Relaxed structures from a DFT study of gaseous SiMe3(NEt2); name: (diethylamino)trimethylsilane

They can include metastable forms and fragments. An ion may have rearranged or come apart. Learned potentials proposed many of the starting structures.

The neutral form of SiMe3(NEt2) (7 C, 19 H, 1 N and 1 Si atoms, singlet), relaxed in ωB97X-D3(BJ):
28
pbc="F F F"
Si -0.184 -1.137 0.142
C -1.747 -1.52 -0.827
H -1.636 -1.249 -1.889
H -2.608 -0.961 -0.428
H -1.989 -2.595 -0.782
C 1.197 -2.193 -0.557
H 1.414 -1.936 -1.606
H 2.125 -2.061 0.022
H 0.923 -3.261 -0.529
C -0.467 -1.564 1.942
H 0.43 -1.367 2.551
H -0.705 -2.636 2.031
H -1.308 -1.001 2.375
C 2.134 1.45 -1.335
C 0.655 1.069 -1.267
N 0.262 0.529 0.028
C -0.075 1.518 1.04
C -1.51 2.041 0.945
H 2.392 1.883 -2.316
H 2.387 2.192 -0.561
H 2.765 0.563 -1.167
H 0.031 1.946 -1.521
H 0.44 0.324 -2.053
H 0.089 1.083 2.039
H 0.632 2.363 0.965
H -1.714 2.466 -0.05
H -2.233 1.226 1.113
H -1.701 2.827 1.695

The cation of SiMe3(NEt2) (7 C, 19 H, 1 N and 1 Si atoms, charge +1, doublet), relaxed in ωB97X-D3(BJ):
28
pbc="F F F"
Si -0.225 -1.229 0.144
C -1.766 -1.436 -0.865
H -1.614 -1.184 -1.925
H -2.604 -0.838 -0.476
H -2.066 -2.497 -0.819
C 1.244 -2.114 -0.555
H 1.421 -1.888 -1.617
H 2.162 -1.908 0.014
H 1.049 -3.198 -0.482
C -0.46 -1.522 1.954
H 0.452 -1.313 2.534
H -0.694 -2.59 2.096
H -1.296 -0.949 2.383
C 2.159 1.322 -1.292
C 0.642 1.077 -1.328
N 0.17 0.577 -0.051
C -0.075 1.553 0.991
C -1.566 1.935 1.008
H 2.472 1.709 -2.272
H 2.431 2.064 -0.527
H 2.707 0.39 -1.095
H 0.111 2.019 -1.545
H 0.392 0.343 -2.107
H 0.21 1.111 1.957
H 0.544 2.443 0.805
H -1.879 2.355 0.041
H -2.201 1.069 1.243
H -1.721 2.698 1.784
